Relaxed structures from a DFT study of Hf on Si's site at the stacking fault (4,1) on (0001) in SiC (P63mc); 4H polytype

They can include metastable forms, forms that only their symmetry keeps from distorting, and reference structures, such as a clean host or a free molecule. Many lattices were held, and may come from another functional. Learned potentials proposed many of the starting structures, and made any amorphous part.

A periodic cell with the fault and a point defect at one site (108 C, 1 Hf and 107 Si atoms), relaxed in r2SCAN:
216
Lattice="9.2277 -5.3276 0 0 10.6552 0 0 0 22.6585" pbc="T T T"
Si 4.613 -2.664 0.004
Si 7.689 -2.664 0.003
Si 0 0 0.003
Si 3.076 -0.001 0.003
Si 6.151 0 0.004
Si 1.538 2.664 0.003
Si 4.614 2.664 0.003
Si 7.689 2.663 0.005
Si 0 5.327 0.004
Si 3.076 5.327 0.004
Si 6.152 5.327 0.004
Si 1.538 7.991 0.003
C 4.613 -2.664 1.895
C 7.689 -2.664 1.894
C -0.001 0 1.895
C 3.075 0 1.894
C 6.151 0 1.895
C 1.537 2.664 1.895
C 4.613 2.664 1.894
C 7.689 2.663 1.895
C -0.001 5.328 1.895
C 3.075 5.327 1.895
C 6.151 5.327 1.895
C 1.537 7.991 1.894
Si 1.537 -0.888 2.516
Si 4.614 -0.889 2.517
Si 7.69 -0.888 2.516
Si 0 1.776 2.517
Si 3.075 1.776 2.516
Si 6.151 1.775 2.516
Si 9.227 1.776 2.516
Si 1.537 4.44 2.517
Si 4.613 4.44 2.516
Si 7.689 4.439 2.517
Si 3.076 7.103 2.516
Si 6.151 7.103 2.516
C 1.537 -0.888 4.402
C 4.614 -0.889 4.402
C 7.69 -0.888 4.401
C 0 1.776 4.402
C 3.075 1.775 4.402
C 6.151 1.775 4.4
C 9.226 1.776 4.401
C 1.537 4.441 4.402
C 4.612 4.44 4.401
C 7.688 4.439 4.402
C 3.076 7.104 4.401
C 6.151 7.102 4.401
Si 7.689 -4.44 5.031
Si 3.076 -1.776 5.03
Si 6.154 -1.778 5.029
Si 1.537 0.888 5.031
Si 4.613 0.888 5.03
Si 7.689 0.888 5.032
Si 6.148 3.55 5.028
Si 0 3.552 5.031
Si 3.075 3.552 5.03
Si 1.537 6.219 5.029
Si 4.613 6.215 5.032
Si -0.001 8.879 5.031
C 3.077 -1.775 6.921
C 6.159 -1.78 6.917
C 1.538 0.888 6.924
C 4.613 0.886 6.921
C 7.689 0.888 6.925
C 6.144 3.547 6.917
C 0.001 3.552 6.922
C 3.074 3.552 6.921
C 9.226 3.553 6.922
C 1.538 6.224 6.917
C 4.614 6.215 6.925
C 7.69 6.214 6.922
Si 6.154 -3.554 7.547
Si 1.538 -0.889 7.545
Si 4.623 -0.894 7.534
Si 7.692 -0.889 7.547
Si -0.001 1.776 7.545
Si 3.076 1.776 7.545
Si 6.149 1.774 7.547
Si 4.61 4.438 7.547
Si 7.68 4.434 7.534
Si 1.538 4.451 7.534
Si -0.001 7.106 7.547
Si 3.076 7.106 7.547
C 1.538 -0.887 9.436
C 4.635 -0.9 9.408
C 7.696 -0.89 9.436
C 0.001 1.775 9.436
C 3.075 1.775 9.435
C 6.147 1.771 9.436
C 9.226 1.782 9.436
C 4.608 4.438 9.436
C 7.669 4.427 9.408
C 1.538 4.464 9.408
C 3.078 7.109 9.436
C 6.157 7.098 9.436
Si 3.106 -0.018 10.033
Si 1.538 2.698 10.033
Si 9.198 5.31 10.034
Si 4.622 -2.668 10.061
Si 7.692 -2.666 10.064
Si 6.159 -0.006 10.061
Si 4.612 2.662 10.064
Si 7.682 2.66 10.061
Si 0.001 5.336 10.061
Si 3.075 5.336 10.061
Si 6.145 5.322 10.061
Si 1.538 7.994 10.064
C 3.24 -0.095 11.885
C 1.539 2.852 11.885
C 9.065 5.233 11.886
C 7.696 -2.667 11.956
C 6.183 -0.009 11.954
C 9.221 0.03 11.953
C 7.668 2.642 11.953
C 4.609 2.66 11.955
C 6.122 5.318 11.954
C 3.084 5.358 11.953
C 1.539 7.997 11.955
C 4.637 7.969 11.953
Si 6.159 -1.78 12.582
Si 9.217 -1.735 12.576
Hf 1.539 0.888 12.589
Si 4.656 0.877 12.576
Si 7.691 0.888 12.582
Si 6.146 3.548 12.582
Si 9.198 3.521 12.576
Si 3.088 3.593 12.576
Si 1.539 6.222 12.582
Si 4.615 6.215 12.582
Si 7.649 6.205 12.576
Si 3.107 8.848 12.576
C 7.691 -4.44 14.473
C 3.077 -1.776 14.473
C 6.153 -1.776 14.473
C 4.615 0.887 14.473
C 7.691 0.888 14.473
C 0.001 3.552 14.473
C 3.077 3.551 14.473
C 6.153 3.551 14.473
C 1.539 6.215 14.473
C 4.615 6.215 14.473
C 0 8.879 14.473
C 1.539 0.887 14.683
Si 6.151 -3.552 15.107
Si 9.213 -3.543 15.149
Si 4.615 -0.889 15.108
Si 7.69 -0.886 15.107
Si 3.092 1.784 15.149
Si 6.155 1.775 15.107
Si 1.539 4.439 15.108
Si 4.616 4.441 15.107
Si 7.69 4.439 15.108
Si 0 7.101 15.107
Si 3.078 7.101 15.107
Si 1.539 9.749 15.149
C 6.151 -3.552 17
C 9.212 -3.543 17.032
C 4.613 -0.887 17.002
C 7.689 -0.887 17
C 3.093 1.785 17.032
C 6.155 1.776 17
C 1.539 4.437 17.002
C 4.617 4.441 17
C 7.693 4.44 17.002
C 0.001 7.101 17
C 3.077 7.101 17
C 1.539 9.748 17.032
Si 6.152 -1.776 17.63
Si 9.225 -1.77 17.642
Si 1.539 0.887 17.63
Si 4.622 0.888 17.641
Si 7.691 0.887 17.629
Si 9.225 3.545 17.642
Si 3.081 3.557 17.641
Si 6.154 3.552 17.63
Si 1.539 6.214 17.63
Si 4.615 6.215 17.629
Si 7.684 6.215 17.642
Si 3.08 8.873 17.641
C 3.08 -1.778 19.53
C 6.153 -1.777 19.523
C 1.538 0.888 19.524
C 4.618 0.885 19.529
C 7.69 0.888 19.522
C 9.224 3.549 19.53
C 0.001 3.555 19.53
C 3.076 3.555 19.529
C 6.151 3.551 19.523
C 1.538 6.216 19.522
C 4.614 6.215 19.522
C 7.687 6.213 19.53
Si 1.538 -0.888 20.147
Si 7.69 -0.887 20.148
Si 0 1.775 20.147
Si 3.076 1.775 20.147
Si 6.153 1.775 20.148
Si 4.615 4.44 20.148
Si 0 7.102 20.148
Si 3.077 7.102 20.148
Si 6.151 7.103 20.149
Si 4.617 -0.89 20.151
Si 1.538 4.442 20.151
Si 7.688 4.438 20.151
C 6.151 -3.552 22.033
C 1.538 -0.888 22.032
C 4.615 -0.889 22.034
C 7.689 -0.888 22.033
C 0 1.776 22.032
C 3.076 1.776 22.032
C 6.152 1.776 22.033
C 1.538 4.44 22.034
C 4.614 4.44 22.033
C 7.689 4.439 22.034
C -0.001 7.102 22.033
C 3.076 7.102 22.033

A periodic cell with the fault and a point defect at one site (108 C, 1 Hf and 107 Si atoms), relaxed in r2SCAN:
216
Lattice="9.2277 -5.3276 0 0 10.6552 0 0 0 22.6585" pbc="T T T"
Si 4.614 -2.664 0
Si 7.689 -2.664 0
Si 0 0 0
Si 3.075 0 0
Si 1.537 2.663 0
Si 4.613 2.663 0
Si 7.689 2.664 0
Si 0 5.328 0
Si 6.152 5.327 0
Si 1.537 7.991 0
C 4.614 -2.664 1.89
C 7.689 -2.664 1.891
C -0.001 0 1.892
C 3.075 0 1.891
C 6.151 0 1.886
C 1.537 2.664 1.891
C 4.613 2.663 1.89
C 7.689 2.663 1.891
C -0.001 5.328 1.89
C 3.075 5.327 1.886
C 6.151 5.327 1.891
C 1.537 7.991 1.891
Si 6.151 -3.552 2.514
Si 1.538 -0.888 2.514
Si 4.615 -0.888 2.51
Si 7.688 -0.887 2.511
Si -0.001 1.776 2.514
Si 3.075 1.776 2.514
Si 6.151 1.774 2.511
Si 1.539 4.441 2.511
Si 4.611 4.44 2.511
Si 7.689 4.439 2.514
Si -0.001 7.103 2.514
Si 3.076 7.101 2.511
C 6.151 -3.552 4.4
C 1.54 -0.889 4.401
C 4.618 -0.888 4.394
C 7.687 -0.885 4.394
C -0.001 1.778 4.4
C 3.075 1.776 4.4
C 6.149 1.772 4.394
C 1.54 4.443 4.394
C 4.609 4.44 4.394
C 7.687 4.438 4.4
C -0.001 7.103 4.4
C 3.077 7.099 4.394
Si 7.688 -4.439 5.029
Si 3.085 -1.782 5.017
Si 6.154 -1.776 5.029
Si 1.538 0.888 5.029
Si 4.612 0.886 5.029
Si 7.688 0.89 5.029
Si 6.142 3.546 5.017
Si -0.001 3.563 5.017
Si 3.073 3.552 5.029
Si 1.539 6.217 5.029
Si 4.614 6.213 5.029
Si -0.001 8.878 5.029
C 7.69 -4.44 6.924
C 3.097 -1.789 6.897
C 6.158 -1.777 6.923
C 1.536 0.887 6.924
C 4.609 0.883 6.923
C 7.687 0.894 6.923
C 6.129 3.539 6.897
C -0.001 3.577 6.897
C 3.069 3.551 6.923
C 1.54 6.221 6.923
C 4.617 6.21 6.923
C -0.001 8.88 6.924
Si 6.153 -3.553 7.55
Si 1.568 -0.906 7.519
Si 4.621 -0.893 7.547
Si 7.69 -0.879 7.547
Si -0.001 1.811 7.519
Si 3.073 1.774 7.55
Si 6.143 1.772 7.547
Si 1.537 4.449 7.547
Si 4.606 4.434 7.547
Si 7.659 4.422 7.519
Si -0.001 7.106 7.55
Si 3.084 7.099 7.547
C 6.157 -3.555 9.44
C 1.702 -0.983 9.371
C 4.644 -0.897 9.439
C 7.682 -0.857 9.439
C 3.07 1.773 9.44
C 6.129 1.754 9.439
C 0 1.965 9.371
C 7.525 4.345 9.371
C 4.583 4.431 9.439
C 1.545 4.47 9.439
C 0 7.109 9.44
C 3.099 7.081 9.439
Si 4.62 -2.668 10.068
Si 7.678 -2.622 10.062
Hf 0 0 10.072
Si 3.117 -0.011 10.062
Si 6.151 0 10.069
Si 7.659 2.633 10.062
Si 1.549 2.705 10.062
Si 4.607 2.66 10.068
Si 0 5.335 10.068
Si 3.075 5.327 10.069
Si 6.11 5.317 10.062
Si 1.568 7.96 10.062
C 4.614 -2.664 11.959
C 7.689 -2.664 11.959
C 3.076 0 11.959
C 6.152 0 11.961
C 1.538 2.664 11.959
C 4.614 2.664 11.959
C 7.69 2.663 11.959
C 0 5.328 11.959
C 3.076 5.327 11.961
C 6.151 5.328 11.959
C 1.538 7.991 11.959
C 0 0 12.168
Si 7.675 -4.431 12.631
Si 3.076 -1.776 12.586
Si 6.15 -1.775 12.588
Si 1.553 0.896 12.631
Si 4.616 0.889 12.588
Si 7.69 0.886 12.588
Si 0 3.552 12.587
Si 3.078 3.553 12.588
Si 6.151 3.552 12.587
Si 1.538 6.213 12.588
Si 4.612 6.217 12.588
Si 0 8.862 12.631
C 7.673 -4.43 14.509
C 3.075 -1.776 14.476
C 6.149 -1.776 14.477
C 1.555 0.898 14.509
C 4.616 0.89 14.477
C 7.69 0.885 14.477
C 0 3.551 14.476
C 3.078 3.552 14.477
C 6.153 3.552 14.476
C 1.537 6.213 14.477
C 4.612 6.217 14.477
C 0 8.86 14.509
Si 6.142 -3.546 15.123
Si 1.54 -0.889 15.117
Si 4.613 -0.886 15.107
Si 7.688 -0.89 15.107
Si 0 1.778 15.117
Si 3.086 1.781 15.123
Si 6.154 1.775 15.107
Si 1.539 4.438 15.107
Si 4.615 4.441 15.107
Si 7.688 4.438 15.117
Si 0 7.092 15.123
Si 3.074 7.103 15.107
C 6.146 -3.549 17.01
C 1.539 -0.889 17.006
C 4.613 -0.887 17
C 7.689 -0.889 17
C 0 1.776 17.006
C 3.081 1.779 17.01
C 6.153 1.776 17
C 1.539 4.438 17
C 4.614 4.441 17
C 7.689 4.439 17.006
C 0 7.097 17.01
C 3.074 7.103 17
Si 7.688 -4.439 17.632
Si 3.076 -1.776 17.63
Si 6.15 -1.774 17.632
Si 1.54 0.889 17.632
Si 4.616 0.888 17.632
Si 7.689 0.885 17.632
Si 0 3.552 17.63
Si 3.077 3.553 17.632
Si 6.151 3.551 17.63
Si 1.539 6.213 17.632
Si 4.611 6.216 17.632
Si 0 8.877 17.632
C 7.689 -4.44 19.522
C 3.076 -1.776 19.521
C 6.152 -1.775 19.522
C 1.538 0.888 19.522
C 4.615 0.887 19.522
C 7.689 0.887 19.522
C 0 3.552 19.521
C 3.076 3.553 19.522
C 6.151 3.551 19.521
C 1.539 6.215 19.522
C 4.613 6.215 19.522
C 0 8.879 19.522
Si 6.151 -3.552 20.144
Si 1.538 -0.888 20.144
Si 4.614 -0.888 20.145
Si 7.69 -0.888 20.145
Si 0 1.776 20.144
Si 3.076 1.776 20.144
Si 6.152 1.776 20.145
Si 1.538 4.439 20.145
Si 4.614 4.439 20.145
Si 7.689 4.439 20.144
Si 0 7.103 20.144
Si 3.076 7.103 20.145
C 6.151 -3.552 22.029
C 1.538 -0.888 22.029
C 4.613 -0.888 22.029
C 7.69 -0.888 22.029
C 0 1.776 22.029
C 3.075 1.776 22.029
C 6.151 1.776 22.029
C 1.537 4.439 22.029
C 4.614 4.439 22.029
C 7.689 4.439 22.029
C 0 7.103 22.029
C 3.075 7.104 22.029
Si 6.151 0 22.656
Si 3.075 5.327 22.656

A periodic cell with the fault and a point defect at one site (108 C, 1 Hf and 107 Si atoms), relaxed in r2SCAN:
216
Lattice="9.2277 -5.3276 0 0 10.6552 0 0 0 22.6585" pbc="T T T"
Si 7.688 -2.663 0.009
Si 3.076 -0.001 0.007
Si 6.152 -0.001 0.007
Si 9.226 0 0.009
Si 1.538 2.664 0.007
Si 4.615 2.663 0.008
Si 7.692 2.665 0.009
Si 3.076 5.327 0.007
Si 6.154 5.328 0.009
Si 1.538 7.988 0.009
Si 4.613 7.988 0.009
Si 0 10.654 0.007
C 7.689 -2.663 1.9
C 0 -0.001 1.898
C 3.076 -0.001 1.899
C 6.152 0 1.898
C 9.227 0 1.899
C 1.538 2.663 1.899
C 4.615 2.663 1.899
C 7.692 2.664 1.899
C 3.076 5.327 1.898
C 6.154 5.328 1.899
C 1.539 7.989 1.9
C 4.614 7.989 1.899
Si 6.152 -3.552 2.522
Si 1.538 -0.889 2.52
Si 4.614 -0.889 2.52
Si 7.689 -0.888 2.522
Si 0 1.776 2.52
Si 3.076 1.775 2.521
Si 6.153 1.776 2.52
Si 1.538 4.439 2.52
Si 4.615 4.44 2.52
Si 7.691 4.439 2.522
Si 0 7.103 2.522
Si 3.076 7.102 2.522
C 6.153 -3.552 4.406
C 1.538 -0.889 4.405
C 4.615 -0.889 4.405
C 7.69 -0.889 4.407
C 0.001 1.775 4.405
C 3.077 1.775 4.405
C 6.153 1.775 4.405
C 1.539 4.439 4.405
C 4.615 4.439 4.405
C 7.691 4.439 4.406
C 0.001 7.103 4.406
C 3.077 7.103 4.406
Si 7.69 -4.44 5.036
Si 3.077 -1.776 5.034
Si 6.152 -1.777 5.036
Si 1.539 0.887 5.034
Si 4.615 0.887 5.034
Si 7.691 0.887 5.036
Si 0.001 3.551 5.034
Si 3.077 3.551 5.034
Si 6.152 3.551 5.034
Si 1.539 6.215 5.036
Si 4.615 6.215 5.036
Si 0.001 8.878 5.036
C 7.691 -4.44 6.927
C 3.077 -1.775 6.923
C 6.153 -1.777 6.927
C 1.539 0.887 6.925
C 4.615 0.887 6.926
C 7.691 0.887 6.927
C 0.003 3.55 6.923
C 3.077 3.551 6.925
C 6.152 3.55 6.923
C 1.539 6.215 6.927
C 4.615 6.215 6.927
C 0.001 8.879 6.927
Si 1.539 -0.888 7.548
Si 4.615 -0.888 7.548
Si 7.694 -0.891 7.546
Si 0.002 1.775 7.548
Si 3.077 1.775 7.549
Si 6.153 1.775 7.548
Si 1.539 4.439 7.548
Si 4.615 4.439 7.548
Si 7.688 4.437 7.546
Si 3.077 7.107 7.546
Si 6.153 -3.552 7.551
Si 0.001 7.103 7.551
C 6.153 -3.552 9.439
C 1.538 -0.887 9.434
C 4.616 -0.888 9.434
C 7.698 -0.893 9.429
C 0.002 1.774 9.434
C 3.077 1.775 9.436
C 6.153 1.773 9.434
C 1.541 4.44 9.434
C 4.614 4.44 9.434
C 7.684 4.435 9.429
C 0.001 7.103 9.439
C 3.077 7.111 9.429
Si 6.163 -0.007 10.048
Si 3.077 5.338 10.048
Si 9.219 5.322 10.048
Si 4.615 -2.661 10.062
Si 7.694 -2.666 10.062
Si 3.077 -0.001 10.06
Si 1.539 2.663 10.06
Si 4.616 2.663 10.06
Si 7.688 2.661 10.061
Si 0.004 5.325 10.062
Si 6.15 5.326 10.061
Si 1.539 7.994 10.062
C 6.174 -0.013 11.923
C 9.208 5.315 11.923
C 3.077 5.351 11.923
C 4.616 -2.658 11.951
C 7.696 -2.669 11.951
C 3.077 0.001 11.951
C 1.541 2.662 11.951
C 4.614 2.662 11.951
C 7.686 2.658 11.951
C 0.008 5.325 11.951
C 6.146 5.325 11.951
C 1.537 7.997 11.951
Si 1.509 0.87 12.548
Si 4.644 0.87 12.548
Si 3.077 3.585 12.548
Si 3.077 -1.773 12.58
Si 6.162 -1.781 12.575
Si 7.698 0.881 12.575
Si 0.004 3.549 12.58
Si 6.15 3.55 12.58
Si 9.22 3.548 12.575
Si 1.54 6.224 12.575
Si 4.614 6.224 12.575
Si 7.683 6.209 12.575
C 1.374 0.792 14.4
C 4.778 0.792 14.4
C 3.077 3.741 14.4
C 3.077 -1.769 14.472
C 6.177 -1.799 14.466
C 7.722 0.877 14.466
C 0.008 3.547 14.472
C 6.146 3.547 14.472
C 9.204 3.529 14.466
C 1.531 6.247 14.466
C 4.621 6.247 14.466
C 7.659 6.205 14.466
Si 6.152 -3.553 15.1
Si 9.186 -3.568 15.094
Si 4.649 -0.918 15.094
Si 7.698 -0.894 15.101
Hf 3.076 1.775 15.108
Si 6.194 1.76 15.094
Si 7.683 4.435 15.101
Si 1.531 4.483 15.094
Si 4.622 4.483 15.094
Si 0 7.103 15.1
Si 3.076 7.112 15.101
Si 1.504 9.737 15.094
C 6.152 -3.553 16.996
C 9.227 -3.556 16.997
C 4.618 -0.888 16.997
C 7.691 -0.89 16.996
C 6.153 1.772 16.997
C 1.54 4.442 16.997
C 4.612 4.442 16.997
C 7.689 4.438 16.996
C 0 7.103 16.996
C 3.076 7.104 16.996
C 1.535 9.767 16.997
C 3.076 1.775 17.194
Si 3.076 -1.776 17.626
Si 6.155 -1.779 17.629
Si 7.694 0.886 17.629
Si 9.225 3.549 17.629
Si 0.001 3.55 17.627
Si 6.151 3.55 17.626
Si 1.537 6.218 17.629
Si 4.615 6.218 17.629
Si 7.687 6.214 17.629
Si 1.52 0.877 17.672
Si 4.632 0.877 17.671
Si 3.076 3.572 17.671
C 3.076 -1.773 19.523
C 6.154 -1.779 19.523
C 7.693 0.886 19.523
C 0.003 3.549 19.523
C 6.149 3.549 19.523
C 9.225 3.549 19.523
C 1.537 6.218 19.523
C 4.614 6.218 19.522
C 7.687 6.214 19.523
C 1.522 0.878 19.554
C 4.63 0.878 19.554
C 3.076 3.57 19.553
Si 6.152 -3.553 20.148
Si 7.692 -0.89 20.147
Si 3.076 1.775 20.148
Si 7.688 4.438 20.146
Si 0 7.103 20.148
Si 3.076 7.105 20.146
Si 9.221 -3.553 20.158
Si 4.618 -0.895 20.158
Si 6.159 1.774 20.158
Si 1.535 4.445 20.158
Si 4.617 4.445 20.158
Si 1.534 9.761 20.158
C 6.152 -3.552 22.034
C 9.224 -3.55 22.041
C 4.614 -0.893 22.04
C 7.689 -0.888 22.033
C 3.076 1.775 22.036
C 6.155 1.777 22.04
C 1.535 4.441 22.04
C 4.617 4.441 22.04
C 7.69 4.439 22.033
C 0 7.103 22.034
C 3.076 7.102 22.033
C 1.538 9.763 22.04

A periodic cell with the fault and a point defect at one site (108 C, 1 Hf and 107 Si atoms), relaxed in r2SCAN:
216
Lattice="9.2277 -5.3276 0 0 10.6552 0 0 0 22.6585" pbc="T T T"
Si 3.076 0.002 0.002
Si 1.54 2.662 0.001
Si 4.612 2.662 0.002
C 7.687 -2.662 1.884
C 0 0 1.887
C 3.076 0.002 1.898
C 6.152 -0.001 1.887
C 9.224 0.001 1.884
C 1.539 2.662 1.897
C 4.612 2.662 1.898
C 7.693 2.666 1.884
C 3.076 5.327 1.887
C 6.156 5.328 1.884
C 1.539 7.987 1.884
C 4.613 7.987 1.884
Si 6.151 -3.552 2.509
Si 9.221 -3.55 2.506
Si 4.615 -0.895 2.506
Si 7.688 -0.888 2.512
Si 3.076 1.776 2.535
Si 6.159 1.777 2.506
Si 1.533 4.444 2.506
Si 4.619 4.444 2.506
Si 7.691 4.44 2.512
Si 0 7.103 2.509
Si 3.076 7.102 2.512
Si 1.536 9.76 2.506
C 6.152 -3.552 4.394
C 9.212 -3.547 4.385
C 4.617 -0.903 4.385
C 7.689 -0.888 4.4
C 6.167 1.78 4.385
C 7.69 4.44 4.4
C 1.526 4.45 4.385
C 4.625 4.45 4.385
C 0 7.103 4.394
C 3.076 7.103 4.4
C 1.534 9.752 4.385
C 3.076 1.776 4.454
Si 3.076 -1.776 5.027
Si 6.157 -1.783 5.033
Si 1.492 0.862 5.011
Si 4.659 0.862 5.01
Si 7.699 0.887 5.033
Si 9.223 3.544 5.033
Si 0 3.552 5.027
Si 3.076 3.604 5.01
Si 6.152 3.552 5.027
Si 1.535 6.223 5.033
Si 4.617 6.223 5.033
Si 7.681 6.214 5.033
C 3.076 -1.768 6.924
C 6.177 -1.803 6.928
C 1.35 0.78 6.855
C 4.802 0.78 6.855
C 7.725 0.88 6.928
C 0.007 3.548 6.924
C 6.145 3.548 6.924
C 9.203 3.525 6.928
C 3.076 3.769 6.855
C 7.654 6.208 6.928
C 1.527 6.251 6.928
C 4.625 6.251 6.928
Si 9.18 -3.563 7.549
Si 4.647 -0.924 7.549
Hf 3.075 1.776 7.488
Si 6.199 1.765 7.549
Si 1.523 4.487 7.549
Si 4.628 4.487 7.549
Si 1.505 9.732 7.549
Si 6.152 -3.551 7.56
Si 7.696 -0.892 7.552
Si 7.683 4.436 7.552
Si 0 7.103 7.56
Si 3.076 7.111 7.552
C 6.152 -3.551 9.449
C 9.225 -3.551 9.443
C 4.615 -0.89 9.443
C 7.691 -0.888 9.443
C 6.154 1.777 9.443
C 1.536 4.442 9.443
C 4.615 4.442 9.443
C 7.689 4.44 9.443
C 0 7.104 9.449
C 3.076 7.105 9.443
C 1.537 9.765 9.443
C 3.076 1.777 9.603
Si 7.688 -2.662 10.075
Si -0.001 0 10.07
Si 3.076 -0.011 10.101
Si 6.153 0 10.071
Si 9.226 0.002 10.075
Si 1.528 2.67 10.101
Si 4.623 2.67 10.101
Si 7.691 2.666 10.075
Si 3.076 5.329 10.07
Si 6.153 5.329 10.075
Si 1.538 7.99 10.075
Si 4.614 7.99 10.075
C 7.689 -2.661 11.963
C 0.001 0.001 11.96
C 3.076 -0.015 11.984
C 6.151 0.001 11.96
C 9.226 0.001 11.963
C 1.524 2.672 11.984
C 4.628 2.672 11.984
C 7.691 2.666 11.963
C 3.076 5.327 11.96
C 6.154 5.328 11.963
C 1.539 7.99 11.963
C 4.613 7.99 11.963
Si 7.691 -4.438 12.587
Si 6.15 -1.775 12.587
Si 9.221 -1.771 12.599
Si 1.538 0.888 12.592
Si 4.615 0.888 12.593
Si 7.689 0.89 12.587
Si 3.076 3.553 12.593
Si 6.159 3.556 12.599
Si 1.537 6.214 12.587
Si 4.614 6.214 12.587
Si 0.002 8.88 12.587
Si 3.076 8.872 12.599
C 7.691 -4.439 14.475
C 6.151 -1.775 14.475
C 9.224 -1.773 14.483
C 1.538 0.888 14.478
C 4.615 0.888 14.479
C 7.689 0.889 14.475
C 3.076 3.553 14.478
C 6.156 3.555 14.482
C 1.538 6.215 14.475
C 4.614 6.215 14.475
C 0.001 8.88 14.475
C 3.077 8.875 14.482
Si 6.152 -3.551 15.104
Si 1.539 -0.889 15.107
Si 4.614 -0.889 15.107
Si 7.688 -0.886 15.108
Si 0 1.777 15.107
Si 3.076 1.776 15.106
Si 6.153 1.777 15.107
Si 1.537 4.44 15.107
Si 4.615 4.44 15.107
Si 7.693 4.441 15.108
Si 0 7.104 15.104
Si 3.076 7.101 15.108
C 6.152 -3.552 16.996
C 1.539 -0.888 16.998
C 4.614 -0.888 16.998
C 7.689 -0.887 16.999
C 0 1.776 16.998
C 3.076 1.776 16.998
C 6.152 1.776 16.998
C 1.538 4.439 16.997
C 4.614 4.44 16.998
C 7.691 4.441 16.998
C 0 7.103 16.996
C 3.076 7.102 16.999
Si 7.69 -4.439 17.626
Si 3.076 -1.776 17.625
Si 6.151 -1.776 17.626
Si 1.539 0.888 17.626
Si 4.614 0.888 17.626
Si 7.69 0.888 17.626
Si 0 3.552 17.625
Si 3.076 3.552 17.626
Si 6.153 3.552 17.625
Si 1.538 6.214 17.626
Si 4.614 6.215 17.626
Si 0.001 8.879 17.626
C 7.69 -4.439 19.517
C 3.076 -1.777 19.517
C 6.151 -1.776 19.517
C 1.538 0.888 19.518
C 4.614 0.888 19.518
C 7.689 0.888 19.517
C 0 3.551 19.517
C 3.076 3.551 19.518
C 6.152 3.552 19.517
C 1.537 6.214 19.516
C 4.614 6.215 19.517
C 0.001 8.879 19.517
Si 6.152 -3.552 20.139
Si 1.539 -0.888 20.141
Si 4.613 -0.888 20.141
Si 7.689 -0.888 20.139
Si 0.001 1.776 20.141
Si 3.076 1.776 20.141
Si 6.151 1.776 20.141
Si 1.538 4.439 20.141
Si 4.614 4.439 20.141
Si 7.691 4.44 20.139
Si 0 7.103 20.139
Si 3.076 7.102 20.139
C 6.152 -3.552 22.023
C 1.539 -0.888 22.027
C 4.613 -0.888 22.027
C 7.689 -0.888 22.023
C 0.001 1.776 22.027
C 3.076 1.775 22.028
C 6.151 1.776 22.027
C 1.537 4.438 22.027
C 4.614 4.438 22.027
C 7.69 4.44 22.023
C 0 7.103 22.023
C 3.076 7.102 22.023
Si 7.688 -2.663 22.653
Si 0 -0.001 22.655
Si 6.152 -0.001 22.655
Si 9.226 0 22.652
Si 7.691 2.665 22.653
Si 3.076 5.327 22.655
Si 6.153 5.328 22.653
Si 1.538 7.989 22.653
Si 4.613 7.989 22.653
